Relaxed point defects in NaSiSe2 (P-1)

Each is one defect in a periodic cell, named by the atoms that it adds and removes. Nearby atoms may have rearranged, and its site needn't be the most stable one. Unless it was free, the lattice is the bulk crystal's, which may come from another functional.

One Si vacancy (Na12Se24Si11, charge +2), relaxed in r2SCAN+rVV10:
47
Lattice="-4.0706 8.5415 -0.0037 -2.2789 -2.7297 -10.2696 -10.0712 -8.5343 0.0034" pbc="T T T"
Na -6.361 5.749 -10.263
Na -9.533 -2.745 -10.202
Si -11.535 -7.853 -9.721
Se -8.509 -5.496 -9.672
Si -8.631 0.725 -9.718
Se -5.598 2.952 -9.578
Se -7.217 -1.127 -9.232
Se -14.197 -1.098 -9.143
Na -4.745 0.4 -8.507
Na -11.802 0.451 -8.367
Se -12.262 -6.743 -7.749
Se -3.378 -2.059 -7.679
Se -9.242 1.81 -7.687
Na -9.932 -4.973 -7.271
Se -10.377 -2.206 -7.344
Si -11.35 -10.103 -7.179
Si -8.26 -1.531 -7.203
Na -6.865 3.699 -7.073
Si -11.089 -8.023 -6.153
Si -7.986 0.527 -6.191
Se -14.236 -3.263 -6.094
Se -6.884 -3.119 -6.132
Se -9.024 -7.214 -5.875
Se -5.922 1.22 -5.899
Na -11.979 -1.236 -5.175
Na -4.551 -1.241 -5.119
Se -7.581 4.654 -4.386
Se -8.415 -3.219 -4.249
Se -9.338 0.44 -4.226
Se -2.243 0.563 -4.147
Si -5.48 5.303 -4.132
Na -6.722 2.154 -3.191
Na -9.549 -6.582 -3.123
Si -8.084 -1.097 -3.074
Si -5.159 7.35 -3.086
Se -7.249 -4.57 -2.653
Se -13.091 -0.764 -2.615
Se -6.019 -0.677 -2.598
Se -4.353 3.946 -2.581
Na -4.638 -3.217 -1.822
Na -11.955 -3.264 -1.71
Se -9.401 -1.789 -1.297
Se -2.292 -1.624 -1.114
Se -10.928 -5.772 -0.752
Si -7.936 -3.5 -0.574
Se -8.104 2.708 -0.6
Si -5.019 5.054 -0.578

One Si vacancy (Na12Se24Si11, charge -2), relaxed in r2SCAN+rVV10:
47
Lattice="-4.0706 8.5415 -0.0037 -2.2789 -2.7297 -10.2696 -10.0712 -8.5343 0.0034" pbc="T T T"
Na -12.281 -11.137 -10.235
Se -9.431 -6.101 -9.75
Si -8.513 0.784 -9.8
Se -5.459 3.038 -9.605
Si -11.053 -7.575 -9.401
Se -7.131 -1.053 -9.345
Se -14.096 -1.145 -8.939
Na -4.552 0.417 -8.573
Na -11.729 0.516 -8.415
Se -9.122 1.903 -7.804
Se -10.426 -2.025 -7.692
Se -3.337 -2.109 -7.613
Se -12.207 -6.77 -7.471
Si -8.295 -1.512 -7.347
Si -11.309 -10.134 -7.069
Na -9.792 -4.872 -7.026
Na -6.734 3.681 -7.019
Se -7.143 -3.157 -6.269
Si -7.96 0.518 -6.302
Si -11.036 -8.088 -5.993
Se -14.198 -3.302 -6.007
Se -5.839 1.124 -6.01
Se -8.934 -7.429 -5.832
Na -4.785 -1.455 -5.079
Na -11.595 -1.33 -5.023
Se -10.467 -3.911 -4.363
Se -9.189 0.512 -4.375
Se -7.491 4.608 -4.282
Si -8.3 -3.32 -4.139
Se -2.281 0.522 -4.055
Si -5.41 5.306 -4.052
Se -6.965 -4.889 -3.336
Na -6.692 2.021 -3.229
Na -9.376 -6.34 -3.143
Si -8.218 -1.218 -3.034
Si -5.152 7.374 -3.016
Se -13.126 -0.66 -2.561
Se -6.06 -0.714 -2.521
Se -4.188 4.01 -2.54
Na -5.169 -3.351 -1.791
Na -11.526 -3.064 -1.756
Se -9.683 -0.977 -1.385
Se -2.278 -1.662 -1.066
Se -7.991 2.858 -0.68
Se -10.39 -5.421 -0.56
Si -4.891 5.108 -0.568
Na -7.401 -0.091 -0.055

One Si vacancy (Na12Se24Si11, charge -4), loosely relaxed in r2SCAN+rVV10:
47
Lattice="-4.0706 8.5415 -0.0037 -2.2789 -2.7297 -10.2696 -10.0712 -8.5343 0.0034" pbc="T T T"
Na -9.334 -3.036 -10.23
Si -11.142 -7.653 -9.92
Si -8.59 0.768 -9.708
Se -5.554 3.048 -9.61
Se -7.734 -5.105 -9.247
Se -7.122 -1.013 -9.239
Se -14.142 -1.326 -9.084
Na -11.919 0.693 -8.61
Na -4.551 0.477 -8.517
Se -10.415 -1.993 -7.69
Se -9.212 1.838 -7.686
Se -12.136 -6.691 -7.642
Se -3.395 -2.114 -7.635
Si -8.284 -1.565 -7.26
Si -11.328 -10.142 -7.212
Na -9.603 -4.88 -7.164
Na -6.863 3.67 -7.022
Si -11.072 -8.071 -6.192
Si -7.979 0.476 -6.229
Se -7.135 -3.175 -6.089
Se -14.265 -3.312 -6.029
Se -5.861 1.171 -5.969
Se -8.958 -7.469 -5.902
Na -4.791 -1.434 -5.116
Na -11.644 -1.342 -5.121
Se -10.503 -3.895 -4.403
Se -9.249 0.498 -4.288
Se -7.557 4.612 -4.265
Se -2.285 0.471 -4.185
Si -5.46 5.292 -4.073
Si -8.353 -3.298 -4.035
Na -9.556 -6.373 -3.218
Na -6.727 2.031 -3.214
Si -5.165 7.358 -3.061
Se -7.133 -4.843 -3.007
Si -8.236 -1.217 -2.965
Se -13.127 -0.686 -2.611
Se -6.068 -0.694 -2.636
Se -4.272 3.993 -2.526
Na -11.557 -3.134 -1.763
Na -5.159 -3.267 -1.572
Se -9.544 -1.168 -1.17
Se -2.337 -1.645 -1.125
Se -10.801 -5.716 -0.657
Se -7.97 2.728 -0.674
Si -5.006 5.099 -0.551
Na -0.034 0.06 -0.007

One Si vacancy (Na12Se24Si11, charge +1, atomic moments summing to 0.6 μB), loosely relaxed in r2SCAN+rVV10:
47
Lattice="-4.0706 8.5415 -0.0037 -2.2789 -2.7297 -10.2696 -10.0712 -8.5343 0.0034" pbc="T T T"
Na -6.357 5.801 -10.248
Si -8.664 0.782 -9.751
Si -11.543 -7.796 -9.635
Se -8.516 -5.397 -9.556
Se -5.621 2.994 -9.563
Se -7.259 -1.063 -9.354
Se -14.203 -1.059 -9.088
Na -4.784 0.401 -8.502
Na -11.821 0.522 -8.386
Se -12.289 -6.723 -7.654
Se -9.261 1.839 -7.695
Se -3.36 -2.049 -7.649
Se -10.476 -2.125 -7.528
Si -8.331 -1.54 -7.348
Si -11.34 -10.081 -7.138
Na -9.888 -4.856 -7.142
Na -6.894 3.703 -7.051
Se -6.902 -3.113 -6.493
Si -8.028 0.466 -6.256
Si -11.099 -8.006 -6.097
Se -14.24 -3.25 -6.053
Se -5.968 1.182 -5.936
Se -9.033 -7.205 -5.835
Na -4.637 -1.309 -5.163
Na -11.882 -1.214 -5.174
Se -7.586 4.641 -4.356
Se -8.13 -3.455 -4.348
Se -9.298 0.258 -4.265
Se -2.274 0.575 -4.113
Si -5.496 5.321 -4.104
Si -8.002 -1.356 -3.208
Na -6.757 2.088 -3.205
Na -9.515 -6.496 -3.063
Si -1.1 -1.162 -3.068
Se -13.103 -0.73 -2.615
Se -5.989 -0.727 -2.643
Se -4.353 3.983 -2.555
Se -7.151 -4.826 -2.273
Na -4.697 -3.193 -1.784
Na -11.921 -3.212 -1.669
Se -9.315 -1.88 -1.371
Se -2.307 -1.571 -1.107
Se -10.938 -5.731 -0.674
Se -8.125 2.781 -0.642
Si -5.043 5.111 -0.57
Si -7.871 -3.539 -0.489
Na -7.307 0 -0.043

One Si vacancy (Na12Se24Si11, charge -1, atomic moments summing to 0.6 μB), relaxed in r2SCAN+rVV10:
47
Lattice="-4.0706 8.5415 -0.0037 -2.2789 -2.7297 -10.2696 -10.0712 -8.5343 0.0034" pbc="T T T"
Na -12.279 -11.154 -10.248
Se -9.717 -6.061 -9.985
Si -8.534 0.876 -9.691
Se -5.442 3.069 -9.579
Si -11.252 -7.634 -9.451
Se -7.174 -0.986 -9.29
Se -14.121 -1.083 -8.979
Na -4.637 0.407 -8.52
Na -11.751 0.536 -8.41
Se -10.458 -2.029 -7.723
Se -9.176 1.91 -7.656
Se -3.325 -2.113 -7.615
Se -12.286 -6.781 -7.487
Si -8.334 -1.525 -7.312
Si -11.306 -10.125 -7.075
Na -9.914 -4.844 -7.105
Na -6.74 3.672 -7.006
Se -7.116 -3.195 -6.349
Si -8.013 0.471 -6.187
Si -11.039 -8.066 -6.024
Se -14.161 -3.274 -6.003
Se -8.945 -7.354 -5.903
Se -5.901 1.106 -5.93
Na -4.727 -1.435 -5.091
Na -11.649 -1.343 -5.111
Se -10.388 -3.874 -4.377
Se -7.454 4.633 -4.296
Si -8.19 -3.413 -4.214
Se -9.208 0.382 -4.195
Se -2.224 0.549 -4.055
Si -5.374 5.331 -4.038
Se -6.88 -4.994 -3.402
Na -9.386 -6.322 -3.156
Na -6.695 2.07 -3.199
Si -8.027 -1.356 -3.057
Si -5.09 7.401 -3.016
Se -13.047 -0.63 -2.594
Se -5.947 -0.692 -2.49
Se -4.214 4.012 -2.487
Na -5.085 -3.335 -1.916
Na -11.62 -3.124 -1.814
Se -9.347 -1.446 -1.189
Se -2.237 -1.595 -1.068
Se -10.578 -5.512 -0.582
Se -8.015 2.992 -0.619
Si -4.895 5.159 -0.524
Na -7.304 0.212 -0.107

One Se vacancy (Na12Se23Si12, charge +2), loosely relaxed in r2SCAN+rVV10:
47
Lattice="-4.0706 8.5415 -0.0037 -2.2789 -2.7297 -10.2696 -10.0712 -8.5343 0.0034" pbc="T T T"
Se -5.417 3.185 -9.791
Si -11.496 -7.801 -9.67
Si -8.439 0.72 -9.719
Se -8.501 -5.563 -9.505
Se -14.181 -1.092 -9.142
Se -7.013 -1.058 -9.127
Na -11.722 0.416 -8.402
Na -4.652 0.6 -8.431
Se -9.183 1.828 -7.75
Se -10.337 -2.102 -7.705
Se -3.394 -2.114 -7.686
Se -12.126 -6.736 -7.637
Na -6.856 3.693 -7.256
Si -11.357 -10.164 -7.228
Si -8.261 -1.552 -7.187
Na -9.738 -4.915 -6.966
Se -14.097 -3.348 -6.27
Si -8.027 0.54 -6.164
Si -11.105 -8.161 -6.085
Se -7.099 -3.269 -6.072
Se -5.975 1.37 -5.905
Se -9.028 -7.575 -5.587
Na -4.942 -1.256 -5.337
Na -11.54 -1.379 -5.243
Se -10.491 -3.844 -4.344
Se -2.513 0.482 -4.225
Se -9.277 0.565 -4.16
Se -7.346 5.069 -4.222
Si -5.015 5.267 -4.231
Si -8.374 -3.19 -4.091
Si -2.11 -1.573 -3.355
Na -6.603 2.121 -3.169
Na -9.675 -6.265 -3.138
Si -8.068 -1.133 -3.064
Se -5.938 -0.668 -2.652
Se -4.092 3.95 -2.62
Se -7.249 -4.543 -2.54
Na -11.539 -3.255 -1.765
Na -4.754 -3.195 -1.625
Se -9.247 -1.575 -1.077
Se -2.254 -1.644 -1.082
Se -7.863 2.781 -0.685
Se -10.944 -5.787 -0.613
Si -4.859 5.064 -0.629
Si -7.912 -3.448 -0.526
Na -6.92 -0.02 -0.002
Na -0.066 0.063 -0.016

One Se vacancy (Na12Se23Si12, charge -2), relaxed in r2SCAN+rVV10:
47
Lattice="-4.0706 8.5415 -0.0037 -2.2789 -2.7297 -10.2696 -10.0712 -8.5343 0.0034" pbc="T T T"
Na -12.357 -11.217 -10.261
Si -11.542 -7.739 -9.656
Si -8.518 0.775 -9.74
Se -5.512 3.098 -9.619
Se -8.52 -5.492 -9.484
Se -7.068 -0.954 -9.349
Se -14.212 -1.034 -9.118
Na -4.721 0.48 -8.466
Na -11.689 0.445 -8.442
Se -10.286 -2.008 -7.656
Se -9.129 1.775 -7.705
Se -12.237 -6.688 -7.63
Se -3.363 -2.083 -7.639
Si -11.341 -10.075 -7.158
Si -7.994 -1.911 -7.242
Na -9.876 -4.743 -6.959
Na -6.83 3.644 -7.044
Si -7.942 0.261 -6.285
Si -11.046 -8.014 -6.125
Se -14.192 -3.208 -6.066
Se -8.95 -7.363 -5.902
Se -5.895 1.162 -5.942
Na -11.597 -1.355 -5.149
Na -4.692 -1.325 -5.123
Si -8.265 -3.444 -4.367
Se -10.552 -3.883 -4.267
Se -9.221 0.394 -4.267
Se -7.508 4.677 -4.339
Se -2.256 0.568 -4.155
Si -5.418 5.368 -4.098
Na -6.728 2.039 -3.258
Na -9.593 -6.32 -3.183
Si -8.094 -1.399 -3.193
Si -1.05 -1.107 -3.066
Se -6.017 -0.727 -2.629
Se -13.086 -0.596 -2.618
Se -4.28 4.038 -2.558
Se -7.275 -4.575 -2.434
Na -11.739 -3.15 -1.807
Na -4.752 -3.176 -1.757
Se -9.292 -1.652 -1.132
Se -2.269 -1.555 -1.125
Se -7.965 2.827 -0.701
Se -10.959 -5.733 -0.618
Si -4.972 5.143 -0.555
Si -7.926 -3.442 -0.502
Na -7.063 0.03 -0.003

One Se vacancy (Na12Se23Si12, charge +1, atomic moments summing to 0.5 μB), loosely relaxed in r2SCAN+rVV10:
47
Lattice="-4.0706 8.5415 -0.0037 -2.2789 -2.7297 -10.2696 -10.0712 -8.5343 0.0034" pbc="T T T"
Na -2.439 -2.664 -10.17
Si -11.465 -7.779 -9.663
Si -8.415 0.741 -9.722
Se -5.435 3.208 -9.748
Se -8.437 -5.56 -9.606
Se -7.021 -1.078 -9.153
Se -14.181 -1.068 -9.085
Na -11.674 0.449 -8.451
Na -4.624 0.557 -8.439
Se -12.086 -6.647 -7.676
Se -10.37 -2.104 -7.737
Se -9.105 1.827 -7.719
Se -3.367 -2.032 -7.558
Si -8.283 -1.575 -7.221
Si -11.338 -10.044 -7.124
Na -9.698 -4.88 -7.053
Na -6.725 3.661 -7.116
Si -7.967 0.48 -6.169
Si -10.999 -7.991 -6.077
Se -7.148 -3.321 -6.118
Se -14.208 -3.191 -6.057
Se -5.863 1.125 -5.913
Se -8.865 -7.448 -5.737
Na -11.614 -1.394 -5.281
Na -4.917 -1.578 -5.194
Se -10.522 -3.861 -4.363
Se -7.553 4.391 -4.386
Se -9.25 0.53 -4.186
Si -5.528 5.307 -4.19
Si -8.404 -3.221 -4.124
Se -2.139 0.907 -4.109
Si -2.353 -1.281 -3.332
Na -9.637 -6.305 -3.164
Na -6.42 2.045 -3.168
Si -8.079 -1.17 -3.086
Se -7.265 -4.58 -2.585
Se -5.954 -0.742 -2.627
Se -4.181 4.208 -2.647
Na -11.597 -3.257 -1.77
Na -4.688 -3.3 -1.812
Se -9.257 -1.622 -1.102
Se -2.341 -1.612 -1.029
Se -7.821 2.757 -0.689
Se -10.908 -5.775 -0.614
Si -7.881 -3.471 -0.564
Si -4.898 5.144 -0.618
Na -6.949 -0.028 -0.019

One Se vacancy (Na12Se23Si12, charge -1, atomic moments summing to 0.5 μB), relaxed in r2SCAN+rVV10:
47
Lattice="-4.0706 8.5415 -0.0037 -2.2789 -2.7297 -10.2696 -10.0712 -8.5343 0.0034" pbc="T T T"
Na -2.284 -2.72 -10.267
Na -9.339 -2.726 -10.248
Si -11.517 -7.785 -9.72
Si -8.482 0.694 -9.676
Se -8.505 -5.52 -9.57
Se -5.484 3.043 -9.619
Se -14.194 -1.071 -9.147
Se -7.106 -1.103 -9.115
Na -11.719 0.46 -8.463
Na -4.711 0.451 -8.467
Se -12.205 -6.718 -7.693
Se -9.155 1.789 -7.692
Se -3.356 -2.078 -7.644
Se -10.406 -2.044 -7.641
Si -11.324 -10.094 -7.18
Na -9.911 -4.817 -7.058
Na -6.807 3.659 -7.062
Si -8.232 -1.793 -7.036
Si -11.022 -8.03 -6.154
Si -8.007 0.381 -6.177
Se -14.188 -3.231 -6.081
Se -8.933 -7.344 -5.923
Se -5.921 1.157 -5.921
Na -11.686 -1.322 -5.134
Na -4.585 -1.273 -5.079
Si -8.346 -3.21 -4.379
Se -10.522 -3.859 -4.349
Se -7.5 4.664 -4.347
Se -9.27 0.545 -4.175
Se -2.223 0.551 -4.167
Si -5.404 5.342 -4.108
Na -9.585 -6.331 -3.206
Na -6.663 2.089 -3.22
Si -8.105 -1.231 -3.147
Si -5.1 7.399 -3.068
Se -7.256 -4.493 -2.608
Se -6.006 -0.682 -2.61
Se -13.071 -0.612 -2.611
Se -4.248 3.997 -2.579
Na -11.739 -3.165 -1.823
Na -4.703 -3.2 -1.785
Se -9.295 -1.649 -1.141
Se -2.24 -1.636 -1.111
Se -10.956 -5.757 -0.662
Se -7.917 2.776 -0.666
Si -7.91 -3.464 -0.59
Si -4.929 5.058 -0.551

One interstitial Si atom (Na12Se24Si13, charge +2), loosely relaxed in r2SCAN+rVV10:
49
Lattice="-4.0706 8.5415 -0.0037 -2.2789 -2.7297 -10.2696 -10.0712 -8.5343 0.0034" pbc="T T T"
Na -9.403 -2.703 -10.247
Na -2.48 -2.681 -10.212
Si -11.411 -7.897 -9.732
Si -8.582 0.744 -9.726
Se -5.503 3.14 -9.66
Se -8.485 -5.494 -9.57
Se -14.137 -1.311 -9.303
Se -7.194 -1.041 -9.157
Na -11.794 0.466 -8.55
Na -4.759 0.631 -8.464
Se -11.999 -6.93 -7.667
Se -4.196 -2.108 -7.749
Se -10.503 -1.985 -7.659
Se -9.315 1.805 -7.722
Na -7.1 3.584 -7.382
Si -8.389 -1.528 -7.187
Na -9.906 -4.739 -7.074
Si -14.603 -1.606 -7.063
Si -2.62 -1.912 -6.267
Si -10.512 -7.992 -6.234
Se -7.28 -3.306 -6.132
Si -8.096 0.543 -6.147
Se -13.514 -3.349 -6.006
Se -6.023 1.33 -5.933
Se -8.626 -7.02 -5.791
Na -5.421 -1.337 -5.196
Na -11.514 -1.146 -5.023
Se -7.03 4.898 -4.766
Se -2.225 0.037 -4.604
Se -10.548 -3.835 -4.285
Si -8.446 -3.194 -4.097
Se -9.273 0.613 -4.099
Si -4.829 5.217 -4.135
Na -6.569 2.051 -3.175
Na -9.543 -6.238 -3.092
Si -4.933 7.276 -3.105
Si -8.111 -1.143 -3.04
Se -7.19 -4.518 -2.612
Se -5.99 -0.656 -2.566
Se -13.045 -0.458 -2.568
Se -4.157 3.79 -2.487
Na -11.709 -3.117 -1.763
Na -4.729 -3.142 -1.787
Se -2.234 -1.733 -1.29
Se -9.29 -1.662 -1.075
Se -7.964 2.833 -0.774
Se -10.938 -5.724 -0.6
Si -7.862 -3.487 -0.571
Si -4.915 5.048 -0.561

One interstitial Si atom (Na12Se24Si13, charge +4), relaxed in r2SCAN+rVV10:
49
Lattice="-4.0706 8.5415 -0.0037 -2.2789 -2.7297 -10.2696 -10.0712 -8.5343 0.0034" pbc="T T T"
Na -2.346 -2.759 -10.263
Si -8.578 0.732 -9.786
Si -11.444 -7.857 -9.722
Se -8.533 -5.266 -9.74
Se -5.585 3.029 -9.528
Se -14.155 -1.203 -9.209
Se -7.186 -1.096 -9.19
Na -12.117 0.678 -8.89
Na -4.628 0.502 -8.503
Se -11.939 -6.72 -7.66
Se -3.339 -1.983 -7.629
Se -9.172 1.817 -7.53
Na -9.679 -4.847 -7.167
Si -15.332 -1.701 -7.249
Se -10.42 -1.598 -7.214
Si -8.056 -1.471 -7.101
Na -6.83 3.836 -7.02
Si -11.021 -8.195 -6.179
Se -7.134 -3.327 -6.154
Si -10.638 0.435 -6.23
Se -14.286 -3.457 -6.142
Si -7.639 0.587 -6.072
Se -8.634 -7.307 -5.879
Se -5.652 1.396 -5.891
Na -4.532 -1.295 -5.094
Na -12.175 -2.083 -4.868
Se -10.487 -4.283 -4.467
Se -9.286 0.673 -4.29
Se -7.571 4.649 -4.335
Si -8.501 -3.367 -4.205
Se -2.014 0.631 -4.181
Si -5.465 5.293 -4.12
Si -8.294 -1.327 -3.116
Na -6.534 2.273 -3.123
Si -5.048 7.352 -3.092
Na -9.431 -6.49 -2.955
Se -6.265 -0.58 -2.814
Se -7.209 -4.499 -2.619
Se -13.004 -0.732 -2.586
Se -4.289 4.001 -2.526
Na -4.691 -3.066 -1.867
Na -11.814 -3.312 -1.722
Se -9.469 -1.691 -1.156
Se -2.263 -1.577 -1.157
Se -10.915 -5.773 -0.617
Si -7.951 -3.434 -0.62
Se -8.054 2.794 -0.648
Si -4.971 5.149 -0.557
Na -7.228 0.072 -0.159

One interstitial Si atom (Na12Se24Si13, charge -2), loosely relaxed in r2SCAN+rVV10:
49
Lattice="-4.0706 8.5415 -0.0037 -2.2789 -2.7297 -10.2696 -10.0712 -8.5343 0.0034" pbc="T T T"
Na -9.239 -2.709 -10.215
Si -11.669 -7.649 -9.929
Se -10.26 -9.438 -9.555
Se -8.582 -5.518 -9.598
Si -8.493 0.793 -9.556
Se -5.52 3.182 -9.475
Se -7.038 -1.032 -9.076
Na -11.852 0.38 -8.487
Na -4.671 0.574 -8.454
Se -12.252 -6.477 -7.956
Se -3.328 -1.997 -7.736
Se -10.346 -1.994 -7.599
Si -11.25 -9.951 -7.474
Se -9.218 1.819 -7.532
Si -8.237 -1.546 -7.153
Na -9.928 -4.72 -7.076
Na -6.765 3.792 -6.945
Si -11.074 -7.881 -6.482
Si -13.61 -2.283 -6.213
Se -8.987 -7.162 -6.073
Se -7.083 -3.26 -6.064
Si -7.97 0.5 -6.092
Se -5.878 1.124 -5.862
Se -4.116 4.054 -5.577
Na -4.514 -1.402 -5.122
Na -11.383 -0.939 -5.026
Se -2.088 0.342 -4.452
Se -10.505 -3.726 -4.333
Si -14.575 -1.351 -4.197
Se -7.556 4.582 -4.205
Si -8.389 -3.132 -4.12
Se -9.163 0.679 -4.075
Si -5.384 5.037 -3.894
Na -9.824 -6.405 -3.325
Si -8.024 -1.084 -3.063
Na -6.549 2.112 -3.097
Se -13.062 -0.593 -2.703
Se -7.261 -4.482 -2.598
Se -5.911 -0.668 -2.569
Se -4.321 3.929 -2.151
Na -11.898 -3.024 -1.791
Na -4.638 -3.236 -1.678
Se -9.303 -1.485 -1.156
Se -11.143 -5.617 -0.807
Se -2.439 -1.72 -0.838
Si -7.988 -3.357 -0.638
Se -7.892 2.748 -0.538
Si -5.051 5.238 -0.334
Na -0.292 0.02 -0.197

One interstitial Si atom (Na12Se24Si13, charge -4), loosely relaxed in r2SCAN+rVV10:
49
Lattice="-4.0706 8.5415 -0.0037 -2.2789 -2.7297 -10.2696 -10.0712 -8.5343 0.0034" pbc="T T T"
Na -6.357 5.657 -10.228
Si -10.194 -6.102 -9.899
Si -11.041 -8.256 -9.8
Si -8.617 0.742 -9.811
Se -5.589 2.891 -9.695
Se -8.048 -5.369 -9.442
Se -7.143 -1.038 -9.313
Se -14.02 -1.733 -9.06
Na -11.87 0.36 -8.596
Na -4.349 0.478 -8.611
Si -11.427 -6.776 -8.025
Se -9.224 1.839 -7.813
Se -10.382 -2.156 -7.678
Se -3.291 -2.045 -7.589
Se -13.221 -5.622 -7.543
Si -8.291 -1.537 -7.313
Si -15.274 -1.606 -7.134
Na -6.657 3.712 -7.068
Na -9.337 -4.906 -6.905
Si -8.011 0.517 -6.32
Si -10.762 -8.058 -6.225
Se -7.06 -3.068 -6.108
Se -5.902 1.162 -6.075
Se -8.594 -7.605 -5.873
Se -14.261 -3.305 -5.874
Na -4.691 -1.292 -5.122
Na -11.651 -1.559 -5.041
Se -9.264 0.564 -4.4
Se -10.396 -3.976 -4.291
Se -2.091 0.558 -4.279
Se -7.612 4.671 -4.327
Si -8.295 -3.226 -4.014
Si -5.521 5.345 -4.036
Na -9.229 -6.501 -3.263
Na -6.763 2.093 -3.32
Si -1.07 -1.142 -3.068
Se -6.992 -4.707 -3.023
Si -8.244 -1.075 -3.035
Se -13.083 -0.821 -2.575
Se -6.068 -0.597 -2.639
Se -4.359 3.945 -2.584
Na -4.909 -3.183 -1.821
Na -11.164 -3.194 -1.435
Se -9.673 -0.754 -1.367
Se -2.357 -1.602 -1.129
Se -10.596 -6.003 -0.809
Se -8.035 2.72 -0.733
Si -5.058 5.066 -0.649
Na -7.181 -0.158 -0.034

One interstitial Si atom (Na12Se24Si13, charge +1, atomic moments summing to 0.5 μB), relaxed in r2SCAN+rVV10:
49
Lattice="-4.0706 8.5415 -0.0037 -2.2789 -2.7297 -10.2696 -10.0712 -8.5343 0.0034" pbc="T T T"
Na -16.326 -2.774 -10.238
Na -9.488 -2.657 -10.223
Si -11.433 -7.83 -9.669
Si -8.567 0.772 -9.739
Se -5.408 2.932 -9.687
Se -8.487 -5.438 -9.559
Se -14.111 -1.154 -9.155
Se -7.201 -1.047 -9.186
Na -4.697 0.323 -8.461
Na -11.742 0.511 -8.484
Se -4.316 -2.811 -8.294
Se -9.232 1.84 -7.717
Se -12.099 -6.878 -7.61
Se -10.465 -2.024 -7.632
Na -6.827 3.475 -7.335
Si -8.352 -1.537 -7.194
Na -9.83 -4.792 -7.054
Si -14.909 -1.527 -7.014
Si -3.046 -2.014 -6.714
Si -8.066 0.524 -6.162
Si -10.689 -7.963 -6.064
Se -7.169 -3.23 -6.069
Se -13.724 -3.267 -6.048
Se -8.655 -7.156 -5.863
Se -5.963 1.228 -5.923
Na -11.567 -1.225 -5.062
Na -5.214 -1.286 -4.988
Se -7.184 5.042 -4.816
Se -10.498 -3.889 -4.326
Se -1.982 0.579 -4.155
Si -4.999 5.423 -4.172
Si -8.424 -3.175 -4.08
Se -9.304 0.598 -4.149
Na -6.684 2.145 -3.246
Na -9.488 -6.359 -3.138
Si -4.855 7.459 -3.073
Si -8.146 -1.118 -3.021
Se -7.188 -4.479 -2.562
Se -4.275 3.889 -2.616
Se -12.847 -0.592 -2.526
Se -6.06 -0.555 -2.486
Na -11.699 -3.271 -1.82
Na -4.696 -3.043 -1.759
Se -2.142 -1.661 -1.254
Se -9.349 -1.654 -1.072
Se -7.993 2.89 -0.755
Se -10.861 -5.812 -0.601
Si -4.895 5.048 -0.603
Si -7.884 -3.438 -0.531

One interstitial Si atom (Na12Se24Si13, charge +3, atomic moments summing to 0.6 μB), relaxed in r2SCAN+rVV10:
49
Lattice="-4.0706 8.5415 -0.0037 -2.2789 -2.7297 -10.2696 -10.0712 -8.5343 0.0034" pbc="T T T"
Si -8.46 0.712 -9.767
Si -11.537 -7.821 -9.724
Se -8.555 -5.35 -9.666
Se -5.496 3.034 -9.595
Se -14.265 -1.159 -9.194
Se -7.127 -1.156 -9.17
Na -12.081 0.564 -8.871
Na -4.649 0.468 -8.508
Se -12.113 -6.704 -7.675
Se -3.456 -2.087 -7.687
Se -8.949 1.855 -7.63
Si -11.409 -10.203 -7.247
Se -10.368 -1.474 -7.172
Na -9.76 -4.896 -7.101
Si -8.029 -1.451 -7.074
Na -6.723 3.783 -7.054
Si -11.165 -8.169 -6.168
Se -14.321 -3.379 -6.168
Si -10.631 0.632 -6.195
Se -7.147 -3.341 -6.132
Si -7.571 0.606 -6.081
Se -8.835 -7.452 -5.949
Se -5.556 1.352 -5.86
Na -4.557 -1.37 -5.107
Na -12.213 -1.924 -4.942
Se -10.507 -4.119 -4.431
Se -7.561 4.58 -4.347
Si -8.472 -3.304 -4.163
Se -2.197 0.568 -4.15
Se -9.13 0.702 -4.233
Si -5.475 5.285 -4.135
Na -9.542 -6.466 -3.082
Si -8.159 -1.259 -3.099
Na -6.474 2.211 -3.113
Si -5.127 7.346 -3.091
Se -6.093 -0.643 -2.707
Se -7.251 -4.524 -2.58
Se -13.09 -0.69 -2.602
Se -4.231 4.006 -2.597
Na -11.757 -3.236 -1.798
Na -4.684 -3.168 -1.827
Se -9.406 -1.623 -1.165
Se -2.268 -1.661 -1.131
Se -10.971 -5.753 -0.67
Si -7.981 -3.429 -0.591
Se -7.955 2.773 -0.619
Si -4.891 5.105 -0.595
Na -7.163 0.043 -0.088
Na -0.092 -0.021 -0.021

One interstitial Si atom (Na12Se24Si13, charge -1, atomic moments summing to 0.5 μB), loosely relaxed in r2SCAN+rVV10:
49
Lattice="-4.0706 8.5415 -0.0037 -2.2789 -2.7297 -10.2696 -10.0712 -8.5343 0.0034" pbc="T T T"
Na -9.303 -2.681 -10.23
Si -11.644 -7.633 -9.914
Se -8.578 -5.472 -9.605
Se -14.265 -0.881 -9.566
Si -8.525 0.808 -9.577
Se -5.513 3.169 -9.476
Se -7.119 -1.039 -9.072
Na -11.812 0.474 -8.515
Na -4.691 0.537 -8.467
Se -12.244 -6.505 -7.915
Se -3.283 -2.038 -7.729
Si -11.237 -9.917 -7.556
Se -10.441 -1.981 -7.609
Se -9.226 1.854 -7.552
Na -9.882 -4.718 -7.073
Si -8.322 -1.527 -7.14
Na -6.794 3.743 -6.961
Si -11.045 -7.891 -6.465
Se -8.955 -7.204 -6.066
Se -7.148 -3.249 -6.087
Si -13.797 -2.286 -6.092
Si -7.999 0.523 -6.096
Se -5.888 1.105 -5.886
Se -4.095 4.057 -5.587
Na -4.534 -1.418 -5.116
Na -11.361 -0.937 -5
Se -2.054 0.309 -4.434
Se -10.531 -3.736 -4.335
Se -7.515 4.566 -4.221
Si -8.418 -3.122 -4.117
Se -9.17 0.714 -4.073
Si -14.564 -1.345 -4.02
Si -5.368 5.018 -3.817
Na -9.781 -6.384 -3.306
Si -8.043 -1.069 -3.072
Na -6.548 2.086 -3.102
Se -12.976 -0.574 -2.655
Se -7.276 -4.468 -2.601
Se -5.928 -0.669 -2.577
Se -4.265 3.854 -2.159
Na -11.853 -3.049 -1.763
Na -4.657 -3.208 -1.703
Se -9.318 -1.473 -1.16
Se -2.322 -1.759 -1.083
Se -11.108 -5.644 -0.775
Si -7.984 -3.327 -0.64
Se -7.919 2.785 -0.572
Si -5.008 5.199 -0.366
Na -0.279 0.004 -0.186
